Relaxed structures: amorphous SiO2/HfO2 with an oxide layer of 75% Yb and 25% Nb

Each slab has the added oxide between SiO2 below and HfO2 above. Learned potentials melted, quenched and relaxed it. DFT then relaxed only its middle, for up to 12 steps.

A slab (Hf24Nb2O110Si24Yb6), relaxed in r2SCAN:
166
Lattice="10.5 0 0 0 10.5 0 0 0 29" pbc="T T F"
O 4.412 6.795 5.075
O 7.144 5.593 5.176
O 6.762 8.245 5.214
O 9.366 8.758 5.223
O 7.743 0.365 5.408
O 1.712 7.989 5.405
O 1.966 5.513 5.611
Si 6.051 6.814 5.59
O 9.973 4.476 5.657
Si 2.872 6.86 5.795
Si 7.913 9.271 5.803
O 7.751 3.126 5.953
Si 8.308 4.665 5.979
Si 0.274 8.526 6.043
O 5.55 1.588 6.084
Si 7.18 1.645 6.284
Si 0.908 4.649 6.516
O 0.64 10.018 6.534
O 3.124 0.401 6.635
O 1.903 3.441 7.039
Si 4.538 0.977 7.202
O 5.881 6.712 7.201
O 10.245 7.582 7.242
O 8.402 5.485 7.377
O 3.268 7.054 7.373
Si 1.796 0.036 7.505
O 7.734 9.245 7.452
O 4.245 4.676 7.577
O 7.498 1.3 7.861
O 0.429 5.288 7.949
Si 4.544 6.226 7.959
Si 9.655 6.299 8.027
Si 3.195 3.532 8.051
O 5.365 10.351 8.052
O 4.045 2.17 8.16
O 1.057 1.199 8.399
Si 6.973 10.341 8.411
O 2.264 9.379 8.55
O 4.667 6.625 9.514
O 2.39 3.288 9.551
O 9.322 6.562 9.56
Si 1.471 1.905 9.783
O 6.983 10.121 10.005
Si 2.865 9.77 10.054
O 4.339 10.408 10.289
O 0.076 2.302 10.472
O 2.017 0.58 10.636
O 2.94 8.315 10.764
Si 4.295 7.361 10.948
Si 5.71 10.002 11.057
Si 9.266 6.24 11.155
O 7.917 5.279 11.376
O 5.496 8.408 11.402
O 9.438 0.045 11.606
O 9.411 7.789 11.735
Si 9.85 1.614 11.752
O 10.493 5.375 11.771
O 3.882 6.211 11.956
O 8.656 2.692 12.087
O 6.095 3.244 12.139
O 5.937 0.552 12.289
Si 7.547 3.975 12.343
Yb 2.021 5.37 12.331
Si 9.909 9.189 12.435
O 3.703 1.878 12.78
O 0.993 9.373 12.836
Si 5.307 1.988 12.901
O 0.383 1.791 12.994
Yb 2.16 0.727 13.677
O 7.967 4.396 13.821
Yb 9.933 3.61 13.895
O 9.261 9.11 13.909
O 1.648 4.107 14.002
O 1.569 6.57 13.976
O 5.596 2.243 14.509
O 3.166 9.32 14.588
Yb 1.12 8.5 14.876
O 6.011 9.082 15.144
O 10.128 5.133 15.515
Nb 1.647 5.344 15.532
Yb 8.124 8.881 15.535
O 0.773 0.138 15.59
O 9.848 2.477 15.564
O 3.363 0.954 15.71
Nb 4.48 9.698 15.925
O 10.061 7.583 16.086
Hf 4.633 2.377 16.213
O 7.706 6.848 16.232
O 2.365 7.037 16.23
Si 10.129 1.098 16.26
O 2.913 3.998 16.293
Si 9.22 6.231 16.315
O 8.686 0.296 16.425
O 5.555 0.649 16.952
O 3.631 9.037 17.627
O 0.308 1.5 17.768
O 5.737 2.983 17.827
O 8.946 5.497 17.812
O 1.081 5.486 17.879
O 8.698 8.909 18.028
O 3.308 2.162 18.08
O 1.047 8.919 18.125
O 6.261 8.893 18.067
Hf 7.537 0.14 18.204
Yb 2.153 0.294 18.156
O 3.577 5.631 18.204
O 6.349 5.599 18.233
O 8.231 2.051 18.322
Hf 2.353 7.322 18.259
Hf 2.501 3.974 18.408
Hf 7.503 7.274 18.436
Hf 7.478 3.891 18.479
Hf 10.275 5.489 19.531
Hf 10.151 8.974 19.546
Hf 9.938 1.924 19.594
Hf 4.834 2.071 19.553
Hf 4.93 5.645 19.648
Hf 4.895 9.147 19.564
O 8.944 0.155 19.748
O 3.754 0.279 19.681
O 3.789 7.485 19.742
O 9.052 3.87 19.794
O 9.051 7.156 19.766
O 6.271 0.412 19.889
O 1.064 3.719 19.882
O 3.834 3.839 19.927
O 0.956 0.339 20.009
O 1.089 7.154 19.978
O 6.348 3.763 20.104
O 6.296 7.323 20.089
O 5.154 2.039 21.681
O 10.408 2.037 21.657
O 5.154 5.538 21.679
O 10.407 5.536 21.657
O 5.153 9.037 21.68
O 10.407 9.037 21.657
O 2.436 2.031 21.866
O 7.681 2.04 21.864
O 2.435 5.532 21.863
O 7.681 5.537 21.865
O 2.436 9.033 21.866
O 7.679 9.038 21.867
Hf 1.322 0.282 22.145
Hf 1.322 3.782 22.142
Hf 1.321 7.283 22.142
Hf 6.566 0.289 22.162
Hf 6.566 3.788 22.163
Hf 6.566 7.287 22.162
Hf 9.158 2.037 23.244
Hf 9.158 5.536 23.244
Hf 9.157 9.036 23.244
Hf 3.902 2.031 23.264
Hf 3.901 5.532 23.261
Hf 3.902 9.032 23.264
O 5.197 0.286 23.636
O 10.449 0.287 23.612
O 5.197 3.785 23.638
O 10.452 3.784 23.612
O 5.197 7.283 23.637
O 10.451 7.287 23.611
O 2.753 0.281 23.684
O 8.01 0.29 23.679
O 2.754 3.782 23.679
O 8.012 3.789 23.68
O 2.754 7.281 23.68
O 8.012 7.287 23.678

A slab (Hf24Nb2O110Si24Yb6), relaxed in r2SCAN:
166
Lattice="10.5 0 0 0 10.5 0 0 0 29" pbc="T T F"
O 4.008 6.889 5.099
O 0.987 2.714 5.237
O 1.86 5.415 5.225
O 1.375 8.033 5.283
O 0.278 0.039 5.429
O 5.607 4.732 5.469
O 6.736 7.254 5.484
O 9.162 8.438 5.637
Si 2.464 6.873 5.695
O 5.872 1.86 5.82
Si 5.41 6.345 5.793
Si 0.933 4.253 5.858
Si 0.179 8.973 5.936
O 9.908 4.815 5.964
Si 1.073 1.298 6.088
O 6.916 9.828 6.082
O 2.594 0.757 6.309
Si 6.163 3.413 6.286
O 7.766 3.491 6.305
Si 7.649 8.38 6.274
Si 6.219 0.589 6.817
Si 8.824 4.387 7.104
O 2.664 7.051 7.315
O 1.383 4.031 7.388
O 5.21 6.527 7.391
O 4.829 0.07 7.513
O 0.377 8.959 7.534
O 0.527 1.597 7.618
Si 3.307 0.58 7.764
O 5.564 3.476 7.787
O 8.032 5.595 7.784
O 7.292 1.156 7.929
O 7.77 8.082 7.885
Si 3.836 6.4 8.242
O 9.531 3.603 8.345
O 3.392 2.081 8.387
Si 0.557 3.048 8.367
O 3.46 4.846 8.365
Si 4.21 3.451 8.651
O 2.446 10.055 8.727
Si 7.853 6.834 8.885
Si 1.019 9.428 8.878
Si 7.042 0.209 9.448
O 4.024 7.418 9.461
O 6 9.408 9.622
O 8.503 10.058 9.732
O 1.258 3.066 9.771
O 6.523 6.79 9.8
O 9.044 7.376 9.869
O 4.897 3.429 10.155
Si 5.42 7.962 10.212
O 0.352 9.175 10.251
O 6.451 1.304 10.473
Si 9.195 8.841 10.618
O 7.689 3.508 10.859
Si 6.166 2.82 11.033
O 9.99 1.741 11.124
Si 0.862 2.696 11.314
Si 8.977 2.962 11.733
O 5.005 7.927 11.731
O 10.361 3.912 11.914
O 2.208 2.487 12.065
O 8.833 9.029 12.14
O 9.612 6.352 12.547
O 5.676 2.967 12.577
O 8.361 2.368 13.057
O 2.929 5.368 13.175
Yb 3.61 3.401 13.388
Yb 3.826 7.332 13.361
O 6.722 0.07 13.547
Yb 0.689 5.527 13.498
Yb 8.972 0.286 13.706
Yb 8.4 7.253 13.823
O 1.633 7.694 13.765
O 3.928 9.334 14.129
O 0.196 1.283 14.289
O 6.133 7.644 14.339
Yb 6.888 2.95 14.483
Nb 5.689 9.485 14.63
O 7.854 4.775 14.811
O 9.459 8.944 14.757
O 2.539 2.55 14.851
O 0.265 3.88 15.012
Si 0.991 2.353 15.174
O 9.97 6.496 15.221
Nb 0.726 8.223 15.334
O 4.995 3.627 15.431
O 7.997 1.273 15.469
Hf 9.273 4.815 16.15
O 1.363 9.755 16.208
O 5.84 10.094 16.406
O 1.697 6.989 16.475
O 0.948 2.021 16.796
Si 8.406 1.56 16.977
Si 4.469 3.694 16.967
O 8.863 3.085 17.085
O 2.986 4.25 17.492
O 4.532 2.258 17.748
O 8.171 5.511 17.73
O 9.528 0.697 17.843
O 5.331 4.885 17.868
O 10.298 8.367 17.997
O 7.212 1.257 18.066
O 0.248 4.945 18.057
O 5.139 8.093 18.129
O 7.617 8.309 18.058
Hf 0.902 10.279 18.081
Hf 6.362 9.862 18.293
Hf 1.365 3.174 18.36
Hf 6.6 6.563 18.439
Hf 1.165 6.88 18.365
O 2.2 8.79 18.788
O 2.126 1.126 18.882
Hf 9.086 4.794 19.538
O 2.793 6.398 19.454
Hf 3.95 1.637 19.561
Hf 4.06 4.769 19.577
Hf 3.858 8.169 19.606
Hf 9.03 8.398 19.605
Hf 8.729 1.386 19.727
O 7.974 3.219 19.843
O 4.861 10.188 19.759
O 10.463 3.01 19.887
O 2.699 3.314 19.875
O 7.74 10.065 19.904
O 7.895 6.566 19.955
O 10.437 6.693 20.045
O 10.373 10.126 20.017
O 5.245 6.503 20.076
O 5.196 3.147 20.151
O 4.047 1.368 21.703
O 9.297 1.372 21.691
O 4.047 4.867 21.703
O 9.301 4.873 21.688
O 4.043 8.375 21.703
O 9.297 8.382 21.688
O 1.329 1.373 21.894
O 6.575 1.37 21.896
O 1.329 4.87 21.89
O 6.575 4.873 21.889
O 1.326 8.374 21.896
O 6.573 8.373 21.89
Hf 0.214 3.12 22.173
Hf 5.462 3.12 22.183
Hf 0.216 6.622 22.172
Hf 5.46 6.622 22.183
Hf 0.212 10.124 22.176
Hf 5.458 10.121 22.186
Hf 2.798 1.369 23.288
Hf 8.052 1.37 23.279
Hf 2.797 4.867 23.287
Hf 8.051 4.873 23.273
Hf 2.796 8.371 23.289
Hf 8.05 8.373 23.275
O 9.345 3.123 23.644
O 9.348 6.625 23.641
O 1.65 3.122 23.71
O 4.095 3.117 23.659
O 6.906 3.125 23.704
O 1.653 6.619 23.704
O 4.096 6.62 23.659
O 6.907 6.623 23.703
O 1.651 10.122 23.71
O 4.094 10.12 23.664
O 6.905 10.119 23.708
O 9.346 10.124 23.651

A slab (Hf24Nb2O110Si24Yb6), relaxed in r2SCAN:
166
Lattice="10.5 0 0 0 10.5 0 0 0 29" pbc="T T F"
O 7.545 0.778 5.085
O 10.329 0.141 5.201
O 1.851 8.677 5.313
O 4.796 1.503 5.429
O 2.401 5.958 5.531
O 2.276 0.732 5.579
O 6.737 3.185 5.597
Si 8.825 0.057 5.813
Si 6.364 1.635 5.842
O 4.416 7.71 5.814
O 8.548 8.969 5.808
Si 1.202 10.078 5.906
O 6.147 5.694 6.009
Si 2.773 7.508 5.966
O 2.776 3.269 6.089
Si 3.366 1.736 6.196
O 0.393 4.509 6.545
Si 2.027 4.667 6.499
Si 6.69 4.343 6.709
O 9.346 6.672 6.749
Si 5.548 6.995 6.77
Si 8.456 7.984 7.074
O 8.913 0.657 7.345
O 8.212 4.478 7.252
O 6.854 7.806 7.282
O 6.475 1.238 7.424
Si 9.656 5.201 7.36
O 0.888 9.844 7.497
O 2.497 7.604 7.566
O 3.584 1.217 7.711
O 5.593 3.934 7.852
O 2.55 5.073 7.987
O 4.798 6.534 8.131
Si 7.773 1.135 8.408
O 9.142 8.653 8.379
Si 3.217 6.475 8.477
Si 0.05 9.358 8.799
O 10.115 5.268 8.908
O 8.299 2.557 9.026
Si 3.709 1.21 9.285
Si 5.386 3.558 9.492
O 7.463 0.153 9.646
O 10.006 0.148 9.7
O 5.091 1.947 9.655
O 2.54 2.2 9.772
O 1.14 8.81 9.833
O 2.953 6.753 10.018
O 3.419 10.263 9.996
O 4.316 4.436 10.283
Si 10.425 4.823 10.455
Si 8.139 3.045 10.581
O 6.638 3.669 10.593
Si 8.714 0.186 10.728
O 0.702 3.434 10.819
Si 2.092 9.752 10.815
O 8.958 4.399 11.081
O 0.63 6.136 11.14
Si 1.761 2.246 11.159
O 8.581 1.71 11.411
Si 2.088 6.902 11.352
O 1.463 0.633 11.495
O 8.746 9.473 11.73
O 2.329 8.489 11.828
O 2.663 2.814 12.415
Yb 4.423 4.658 12.36
O 2.841 6.081 12.562
O 6.048 6.008 13.175
Yb 9.342 8.443 13.412
O 0.771 7.668 13.662
O 4.33 8.132 13.675
O 7.126 3.061 13.77
O 3.559 0.829 14.012
Si 3.081 2.346 13.981
Nb 7.83 4.892 14.089
O 4.214 3.523 14.23
Si 5.344 7.022 14.299
Nb 2.429 7.288 14.364
O 6.406 0.371 14.472
O 8.462 6.797 14.498
O 9.484 4.329 14.567
O 9.442 9.914 14.723
Si 6.911 1.825 14.861
O 1.925 2.561 15.086
O 4.304 6.044 15.116
Yb 4.578 9.929 15.116
O 6.181 7.907 15.382
O 6.806 5.136 15.639
O 1.801 6.065 15.673
O 2.796 8.555 15.701
O 8.232 1.739 15.903
O 5.88 2.435 15.993
Hf 4.873 4.304 16.248
Yb 0.178 4.846 16.32
Hf 9.261 0.019 16.493
Hf 7.694 7.079 16.511
Hf 2.173 1.771 16.941
O 0.604 0.392 17.11
O 3.763 0.369 17.097
O 8.901 5.638 17.238
O 8.737 8.617 17.159
O 0.677 3.17 17.365
O 3.585 3.261 17.394
Yb 2.731 7.157 17.468
Hf 7.143 2.165 17.768
O 6.114 3.986 17.822
O 7.828 0.252 18.048
O 4.362 5.694 17.978
O 4.512 8.401 18.198
O 1.208 5.572 18.256
O 6.947 7.048 18.445
O 1.153 8.279 18.419
O 8.424 3.301 18.622
Hf 4.599 10.293 18.904
O 5.469 1.74 19.005
O 1.931 1.791 19.012
Hf 8.166 5.247 19.109
Hf 4.674 3.613 19.229
Hf 8.122 8.86 19.241
Yb 1.078 10.282 19.163
Hf 1.13 3.644 19.272
Hf 4.853 6.923 19.55
O 9.271 7.112 19.575
Hf 0.776 6.882 19.744
O 2.925 6.944 19.809
O 6.286 9.514 19.881
O 9.699 9.861 19.936
O 2.884 4.269 19.957
O 10.026 4.743 19.977
O 6.146 5.027 19.99
O 3.011 9.989 19.953
O 1.08 3.197 21.55
O 4.581 3.197 21.547
O 8.083 3.199 21.545
O 1.073 8.449 21.542
O 4.582 8.447 21.542
O 8.092 8.449 21.542
O 1.08 0.476 21.736
O 4.581 0.472 21.738
O 8.083 0.476 21.733
O 1.078 5.723 21.738
O 4.579 5.722 21.739
O 8.08 5.725 21.734
Hf 2.827 4.608 22.032
Hf 6.331 4.609 22.029
Hf 9.828 4.606 22.03
Hf 2.828 9.862 22.025
Hf 6.333 9.86 22.024
Hf 9.831 9.857 22.027
Hf 1.08 1.942 23.132
Hf 4.581 1.944 23.129
Hf 8.083 1.942 23.127
Hf 1.077 7.196 23.126
Hf 4.58 7.195 23.126
Hf 8.082 7.195 23.125
O 2.83 3.237 23.505
O 6.332 3.237 23.5
O 9.826 3.235 23.503
O 2.826 8.488 23.494
O 6.333 8.487 23.494
O 9.831 8.486 23.505
O 2.83 0.796 23.553
O 6.332 0.795 23.552
O 9.83 0.792 23.555
O 2.829 6.048 23.554
O 6.331 6.047 23.552
O 9.828 6.043 23.554

A slab (Hf24Nb2O110Si24Yb6), relaxed in r2SCAN:
166
Lattice="10.5 0 0 0 10.5 0 0 0 29" pbc="T T F"
O 3.939 5.173 5.308
O 6.318 6.711 5.285
O 1.421 1.264 5.539
O 8.316 8.392 5.464
O 9.181 1.003 5.605
O 1.202 4.577 5.604
O 3.978 0.631 5.74
O 0.269 9.429 5.74
O 8.992 4.563 5.802
O 10.44 6.802 5.811
O 5.67 9.144 5.772
O 6.534 1.057 5.964
Si 5.37 5.598 5.977
Si 6.825 8.054 6.046
Si 0.126 0.5 6.123
O 6.305 4.277 6.133
Si 2.709 4.539 6.196
Si 9.786 8.22 6.17
Si 10.389 5.257 6.284
Si 5.329 0.082 6.414
Si 2.78 1.459 6.408
O 3.137 3.019 6.493
Si 7.97 1.132 6.687
Si 7.769 4.099 6.792
O 8.038 2.604 7.322
O 4.993 6.322 7.377
O 2.613 5.385 7.58
O 0.086 0.824 7.735
O 7.034 8.044 7.675
O 9.595 8.329 7.785
O 8.042 10.459 7.798
O 2.591 0.856 7.909
O 10.423 5.112 7.919
O 5.168 0.045 8.037
O 7.86 4.992 8.141
Si 3.793 6.082 8.421
Si 8.206 8.943 8.364
O 2.877 7.471 8.661
Si 1.27 0.757 8.836
Si 9.235 4.966 9.011
O 1.582 9.779 9.51
Si 4.997 0.007 9.709
Si 2.663 8.578 9.793
O 0.966 1.874 9.924
O 4.291 5.711 9.925
O 9.361 6.316 9.879
O 8.215 8.73 9.95
O 9.241 3.7 9.992
O 4.245 9.07 9.959
O 6.516 0.313 10.264
O 6.842 6.548 10.45
Si 8.306 7.243 10.648
O 3.983 0.897 10.747
O 9.428 0.481 10.972
O 2.165 7.913 11.206
Si 7.778 0.687 11.263
Si 0.259 1.404 11.315
Nb 5.199 6.652 11.436
O 7.68 2.278 11.557
Si 8.88 3.401 11.556
O 5.881 8.409 11.976
O 1.503 0.748 12.106
O 10.245 2.678 12.146
Si 3.157 0.627 12.178
O 8.758 7.441 12.157
O 8.568 4.644 12.434
O 7.583 10.304 12.614
O 3.284 9.628 12.737
O 5.894 5.63 12.774
Si 2.628 8.142 12.772
O 3.262 4.469 12.905
O 3.805 7.068 13.015
Si 6.511 9.213 13.212
O 3.628 1.646 13.357
Yb 9.702 8.544 13.717
Yb 7.922 5.992 13.772
O 1.395 7.992 13.848
Nb 2.558 3.354 14.11
O 7.466 8.269 14.178
O 5.473 9.831 14.251
Yb 4.625 5.619 14.634
O 9.668 6.724 14.828
O 1.24 2.048 14.941
O 1.333 4.668 14.921
O 6.701 4.725 15.044
O 9.965 10.138 14.983
Yb 4.755 1.06 15.373
O 3.925 3.435 15.444
Hf 1.02 6.663 15.742
O 5.479 7.114 15.737
Hf 1.055 0.287 15.849
O 8.697 3.215 15.898
O 3.093 10.482 15.902
O 2.969 6.504 15.996
O 6.793 0.297 16.086
Hf 6.489 8.751 16.081
Yb 0.292 3.406 16.364
Si 7.33 4.065 16.359
Hf 8.232 1.374 16.83
O 6.535 2.788 17.006
O 8.072 8.179 17.024
O 10.25 1.428 17.125
O 0.382 7.918 17.162
O 0.159 5.358 17.285
O 4.997 8.907 17.407
O 7.869 5.095 17.502
O 5.256 5.22 17.459
O 4.455 1.478 17.629
Hf 4.161 6.98 17.643
Yb 3.889 3.617 17.737
O 1.415 10.305 17.715
Hf 9.068 6.77 17.91
O 1.788 3.02 17.983
Hf 3.55 10.164 18.138
O 2.825 5.403 18.526
O 2.815 8.226 18.541
O 7.852 1.202 18.686
Hf 0.84 1.388 19.145
Hf 5.98 1.561 19.141
Hf 0.997 8.771 19.113
Hf 1.059 4.955 19.152
Hf 6.404 5.41 19.211
O 7.901 6.648 19.44
O 5.238 3.434 19.526
O 0.07 6.835 19.501
O 5.05 6.756 19.521
O 10.405 3.312 19.617
O 10.199 10.299 19.617
O 4.992 10.461 19.614
O 2.354 0.133 19.732
O 0.988 5.114 21.249
O 0.987 1.604 21.252
O 6.238 1.605 21.254
O 6.238 5.11 21.253
O 0.989 8.611 21.251
O 6.238 8.611 21.253
O 3.71 1.614 21.447
O 8.96 1.615 21.447
O 3.711 5.114 21.448
O 8.959 5.114 21.446
O 3.71 8.613 21.446
O 8.962 8.612 21.447
Hf 4.825 3.364 21.74
Hf 10.073 3.365 21.736
Hf 4.825 6.865 21.737
Hf 10.076 6.864 21.734
Hf 4.826 10.363 21.736
Hf 10.076 10.364 21.734
Hf 2.24 1.611 22.836
Hf 7.49 1.611 22.838
Hf 2.239 5.113 22.835
Hf 7.49 5.113 22.838
Hf 2.24 8.612 22.836
Hf 7.492 8.612 22.837
O 0.947 3.365 23.205
O 6.197 3.363 23.211
O 0.946 6.865 23.208
O 6.197 6.867 23.209
O 0.946 10.363 23.208
O 6.198 10.364 23.209
O 3.388 3.363 23.264
O 8.638 3.364 23.263
O 3.388 6.862 23.261
O 8.639 6.861 23.262
O 3.387 10.363 23.26
O 8.639 10.362 23.26

A slab (Hf24Nb2O110Si24Yb6), relaxed in r2SCAN:
166
Lattice="10.5 0 0 0 10.5 0 0 0 30" pbc="T T F"
O 1.486 5.811 5.495
O 1.448 0.438 5.789
O 2.027 2.975 5.751
O 0.643 8.482 5.852
O 9.312 0.175 6.17
O 3.98 1.221 6.167
O 10.128 4.132 6.248
Si 1.259 4.335 6.209
O 6.756 0.891 6.332
Si 1.515 7.2 6.404
O 5.111 9.277 6.413
Si 0.287 9.986 6.411
Si 2.407 1.551 6.485
O 3.102 7.544 6.618
Si 5.26 0.381 6.737
Si 8.188 0.898 7.144
Si 4.492 8.036 7.296
O 7.865 5.227 7.425
O 8.543 2.497 7.471
Si 9.067 4.085 7.503
O 5.612 6.841 7.492
O 1.867 4.511 7.712
O 0.76 6.857 7.811
O 0.387 9.993 8.034
O 2.063 1.444 8.115
O 5.217 0.581 8.338
Si 6.961 6.324 8.29
O 8.077 10.421 8.489
Si 0.943 5.465 8.632
O 7.754 7.709 8.723
O 10.018 4.666 8.755
O 4.125 8.691 8.753
Si 0.948 0.635 9.036
Si 7.723 9.148 9.439
Si 4.861 9.972 9.446
O 10.198 1.618 9.504
O 6.728 5.454 9.648
O 1.553 5.717 10.068
O 6.262 9.422 10.052
O 1.585 0.274 10.454
O 8.187 3.233 10.466
O 4.085 0.082 10.68
O 8.756 8.998 10.681
Si 9.388 2.174 10.79
Si 7.498 4.694 10.867
O 8.714 5.619 11.427
Si 2.802 0.559 11.509
Si 1.85 6.266 11.547
O 8.644 0.91 11.588
O 1.697 7.882 11.591
O 10.415 2.798 11.889
O 3.364 5.799 11.884
O 6.369 4.467 11.993
O 2.994 2.048 12.117
Si 8.916 9.812 12.053
O 0.632 5.765 12.527
O 10.385 9.573 12.623
O 5.436 1.623 12.746
O 5.857 7.286 12.713
Si 9.535 5.77 12.818
Si 1.343 8.901 12.807
O 2.474 10.065 12.751
Nb 5.042 5.642 12.913
O 7.794 9.638 13.226
Si 4.128 2.32 13.327
Yb 7.24 1.225 13.459
Si 10.235 2.998 13.499
O 9.321 4.368 13.704
O 4.379 3.84 13.845
O 8.884 6.819 13.832
O 9.232 1.876 14.074
O 1.472 8.17 14.23
O 1.053 3.129 14.383
O 3.907 6.3 14.427
Yb 7.059 7.777 14.462
O 3.586 1.53 14.659
O 6.341 5.652 14.663
Hf 3.114 7.835 15.254
O 6.899 1.75 15.485
Yb 8.164 5.075 15.625
Hf 2.156 2.215 15.743
O 5.174 8.518 15.654
O 0.765 0.758 15.897
Yb 9.344 1.517 16.221
Yb 4.717 5.064 16.172
O 8.05 7.03 16.522
O 3.054 9.613 16.465
O 3.081 3.766 16.645
O 9.096 3.477 16.798
O 3.177 6.713 16.802
Si 6.703 0.996 16.871
Si 4.587 9.356 16.94
O 7.924 10.37 16.854
O 6.705 4.458 17.095
O 5.335 0.243 17.198
Yb 1.31 10.278 17.728
O 1.962 1.9 17.907
O 7.196 1.796 18.231
O 9.884 1.133 18.352
O 4.555 8.541 18.353
O 4.501 2.317 18.457
Hf 8.011 3.913 18.528
O 4.376 5.17 18.506
O 9.567 5.392 18.473
Hf 8.491 7.152 18.456
O 1.751 8.347 18.491
O 9.752 8.871 18.524
O 1.838 5.192 18.638
Nb 2.963 3.44 18.672
Hf 3 6.858 18.841
Hf 8.305 10.345 18.973
O 7.207 8.553 19.148
O 7.186 5.822 19.302
O 1.334 10.482 19.943
Hf 0.345 5.173 20.039
Hf 0.292 1.674 20.089
Hf 5.503 1.812 20.062
O 1.515 3.29 20.107
O 6.676 3.463 20.099
Hf 5.535 5.151 20.128
Hf 5.469 9.01 20.132
O 6.699 0.188 20.176
Hf 0.541 8.542 20.155
O 9.464 3.497 20.376
O 1.638 6.858 20.477
O 4.468 7.049 20.472
O 9.553 7.049 20.484
O 4.257 0.054 20.551
O 9.377 0.098 20.638
O 4.123 3.562 20.569
O 0.118 1.785 22.184
O 5.372 1.776 22.196
O 0.12 5.283 22.187
O 5.376 5.278 22.193
O 0.123 8.78 22.188
O 5.376 8.771 22.199
O 2.845 1.771 22.38
O 8.091 1.786 22.387
O 2.845 5.27 22.381
O 8.093 5.288 22.392
O 2.849 8.77 22.387
O 8.094 8.783 22.391
Hf 3.962 0.022 22.678
Hf 9.206 0.035 22.671
Hf 3.961 3.522 22.673
Hf 9.207 3.535 22.672
Hf 3.963 7.019 22.677
Hf 9.209 7.034 22.677
Hf 1.371 1.773 23.768
Hf 6.623 1.781 23.781
Hf 1.373 5.271 23.771
Hf 6.622 5.281 23.783
Hf 1.374 8.771 23.772
Hf 6.624 8.778 23.785
O 0.076 0.034 24.142
O 0.079 3.531 24.144
O 0.077 7.029 24.15
O 2.517 0.021 24.195
O 5.325 0.028 24.157
O 7.768 0.032 24.2
O 2.521 3.519 24.194
O 5.329 3.53 24.15
O 7.771 3.532 24.203
O 2.518 7.018 24.195
O 5.326 7.022 24.158
O 7.771 7.034 24.209
